Relaxed structures: Fd-3m ZnGa2O4(110) on Fd-3m Ge(110)

1 cell of ZnGa2O4(110) on 2 of Ge(110), with [1-10] along [001]; the film is strained by −3.9% and −3.9% in the plane and +3.4% along its normal. The learned potential PET-MAD placed the film on the substrate, for up to three pairs of terminations. DFT then relaxed up to 6 Å on each side of the interface, with the rest of the substrate held and the rest of the film rigid, and the same atoms of each slab alone.

The interface (28 Ga, 44 Ge, 4 H, 56 O and 14 Zn atoms), relaxed in r2SCAN+rVV10:
146
Lattice="0 5.658 0 -8.0016 0 0 0 0 57.6" pbc="T T F"
H -7.991 1.942 6.8
H -3.99 1.942 6.8
H -6 5.136 6.796
H -1.999 5.136 6.796
Ge -7.998 2.852 8.042
Ge -3.997 2.852 8.042
Ge -5.997 4.229 8.042
Ge -1.997 4.229 8.042
Ge -5.998 0.001 10.013
Ge -1.997 0.001 10.013
Ge -7.998 1.418 10.013
Ge -3.997 1.418 10.013
Ge -8 2.829 12.016
Ge -3.999 2.829 12.016
Ge -5.999 4.246 12.015
Ge -1.998 4.246 12.015
Ge -6.001 0 14.016
Ge -2 0 14.016
Ge -4.001 1.415 14.016
Ge 0 1.415 14.016
Ge -4.001 2.829 16.017
Ge 0 2.829 16.017
Ge -6.001 4.244 16.017
Ge -2 4.244 16.017
Ge -6.001 0 18.017
Ge -2 0 18.017
Ge -4.001 1.415 18.017
Ge 0 1.415 18.017
Ge -4.001 2.829 20.017
Ge 0 2.829 20.017
Ge -6.001 4.244 20.017
Ge -2 4.244 20.017
Ge -6.001 0 22.018
Ge -2 0 22.018
Ge -4.001 1.415 22.018
Ge 0 1.415 22.018
Ge -0.033 2.874 23.947
Ge -5.963 4.195 23.985
Ge -3.957 2.8 24.081
Ge -2.026 4.302 24.078
Ge 0 1.381 25.837
Ge -5.963 0.056 25.884
Ge -3.99 1.442 26.177
Ge -2.003 5.629 26.184
Ge -7.843 2.809 27.741
Ge -5.989 4.37 27.883
Ge -4.01 2.953 28.218
Ge -1.875 4.104 28.165
O -6.421 5.449 29.339
Ga -0.02 1.129 29.424
O -1.973 1.187 29.366
O -4.176 2.466 30.038
Ga -2.224 5.261 30.449
Zn -5.264 0.96 30.641
Ga -2.286 2.405 30.752
Zn -7.113 4.06 30.765
O -4.059 5.181 30.776
O -0.177 2.461 30.87
O -0.353 5.507 30.901
O -2.306 3.84 31.995
O -2.192 1.106 32.119
Ga -0.262 1.146 32.319
Ga -4.152 4.152 32.307
O -6.243 1.127 32.383
O -6.067 3.982 32.397
Ga -6.17 2.558 33.737
O -4.237 2.746 33.735
Zn -1.297 3.962 33.717
Zn -3.11 1.201 33.791
O -0.121 2.438 33.789
O -4.24 5.308 33.829
Ga -6.202 5.399 33.784
O -0.146 5.508 33.795
O -6.253 1.156 35.133
O -6.115 3.984 35.133
Ga -0.183 1.155 35.287
Ga -4.184 3.985 35.289
O -2.115 1.155 35.442
O -2.252 3.985 35.442
Zn -5.26 1.153 36.81
O -0.239 2.437 36.808
Ga -2.183 2.57 36.81
O -4.128 2.702 36.809
Zn -7.11 3.987 36.809
O -4.125 5.262 36.809
Ga -2.183 5.399 36.81
O -0.242 5.536 36.809
O -2.114 1.155 38.177
O -2.252 3.985 38.176
Ga -0.183 1.156 38.332
Ga -4.184 3.984 38.33
O -6.253 1.156 38.486
O -6.116 3.984 38.486
Zn -3.109 1.158 39.853
O -0.124 2.433 39.853
Ga -6.184 2.57 39.853
O -4.243 2.707 39.853
Zn -1.259 3.982 39.853
O -4.24 5.266 39.852
Ga -6.184 5.399 39.853
O -0.127 5.531 39.852
O -6.253 1.156 41.22
O -6.115 3.984 41.22
Ga -0.183 1.155 41.374
Ga -4.184 3.985 41.375
O -2.115 1.155 41.529
O -2.252 3.985 41.529
Zn -5.26 1.153 42.897
O -0.239 2.437 42.895
Ga -2.183 2.57 42.897
O -4.128 2.702 42.896
Zn -7.11 3.987 42.896
O -4.125 5.262 42.896
Ga -2.183 5.399 42.897
O -0.242 5.536 42.896
O -2.114 1.155 44.263
O -2.252 3.985 44.263
Ga -0.183 1.156 44.419
Ga -4.184 3.984 44.417
O -6.253 1.156 44.572
O -6.116 3.984 44.572
Zn -3.172 1.156 45.89
O -0.126 2.457 45.918
Ga -6.16 2.554 45.935
O -4.238 2.726 45.942
O -4.238 5.245 45.941
Ga -6.16 5.415 45.934
O -0.125 5.511 45.919
Zn -1.302 3.984 45.953
O -6.282 1.155 47.33
O -6.113 3.985 47.266
Ga -0.182 1.155 47.384
O -2.085 1.154 47.51
Ga -4.223 3.987 47.569
O -2.242 3.987 47.696
Zn -7.251 3.982 48.714
Ga -2.315 2.468 48.9
O -0.343 2.497 48.935
O -4.124 2.65 48.932
O -4.124 5.324 48.935
Ga -2.313 5.502 48.904
O -0.338 5.47 48.947
Zn -5.281 1.158 49.313
O -2.011 1.157 50.338
Ga -0.137 1.161 50.312
O -6.469 1.179 50.793

The strained slab of Fd-3m ZnGa2O4(110) alone (28 Ga, 56 O and 14 Zn atoms), relaxed in r2SCAN+rVV10:
98
Lattice="0 5.658 0 -8.0016 0 0 0 0 34.56" pbc="T T F"
O -6.496 0.194 6.54
O -1.95 1.073 6.62
Ga -0.08 1.012 6.765
O -0.177 2.619 7.737
Zn -5.24 1.072 7.785
Zn -6.977 4.205 7.843
O -4.089 2.584 7.936
Ga -2.227 2.482 7.953
O -4.085 5.239 8.031
Ga -2.303 5.492 8.127
O -0.393 5.467 8.233
O -2.242 3.916 9.243
O -2.077 1.239 9.422
Ga -4.222 3.886 9.356
Ga -0.182 1.127 9.618
O -6.272 1.153 9.61
O -6.13 3.974 9.595
O -0.113 2.45 11.017
Ga -6.166 2.566 10.984
O -4.243 2.703 10.98
Zn -1.284 3.974 10.962
O -4.217 5.225 10.982
Ga -6.137 5.388 10.979
Zn -3.161 1.143 11.051
O -0.11 5.497 11.058
O -6.234 1.147 12.355
O -6.096 3.975 12.355
Ga -0.164 1.146 12.509
Ga -4.165 3.976 12.511
O -2.096 1.146 12.664
O -2.233 3.976 12.664
Zn -5.24 1.144 14.032
O -0.22 2.428 14.03
Ga -2.164 2.561 14.032
O -4.109 2.693 14.031
Zn -7.091 3.978 14.031
O -4.105 5.253 14.031
Ga -2.164 5.39 14.032
O -0.223 5.527 14.032
O -2.095 1.146 15.399
O -2.233 3.976 15.399
Ga -0.164 1.147 15.554
Ga -4.165 3.975 15.553
O -6.234 1.147 15.708
O -6.097 3.975 15.708
Zn -3.09 1.149 17.075
O -0.104 2.424 17.075
Ga -6.165 2.561 17.075
O -4.224 2.698 17.075
Zn -1.24 3.973 17.075
O -4.22 5.257 17.074
Ga -6.165 5.39 17.075
O -0.108 5.522 17.074
O -6.234 1.147 18.442
O -6.096 3.975 18.442
Ga -0.164 1.146 18.596
Ga -4.165 3.976 18.598
O -2.096 1.146 18.751
O -2.233 3.976 18.751
Zn -5.24 1.144 20.119
O -0.22 2.428 20.117
Ga -2.164 2.561 20.119
O -4.109 2.693 20.118
Zn -7.091 3.978 20.118
O -4.105 5.253 20.118
Ga -2.164 5.39 20.119
O -0.223 5.527 20.119
O -2.095 1.146 21.486
O -2.233 3.976 21.486
Ga -0.164 1.147 21.641
Ga -4.165 3.975 21.64
O -6.234 1.147 21.795
O -6.097 3.975 21.794
Zn -3.153 1.147 23.112
O -0.107 2.448 23.14
O -0.106 5.501 23.141
Ga -6.141 2.545 23.157
O -4.218 2.717 23.165
Zn -1.283 3.975 23.175
O -4.218 5.235 23.163
Ga -6.14 5.406 23.156
O -6.094 3.976 24.488
O -6.263 1.146 24.552
Ga -0.162 1.146 24.606
O -2.066 1.145 24.732
Ga -4.204 3.978 24.791
O -2.223 3.978 24.918
Zn -7.231 3.973 25.936
Ga -2.296 2.459 26.122
Ga -2.294 5.492 26.127
O -0.324 2.487 26.157
O -4.105 2.64 26.155
O -4.105 5.314 26.157
O -0.318 5.461 26.169
Zn -5.262 1.149 26.536
Ga -0.117 1.152 27.535
O -1.992 1.148 27.56
O -6.45 1.17 28.015
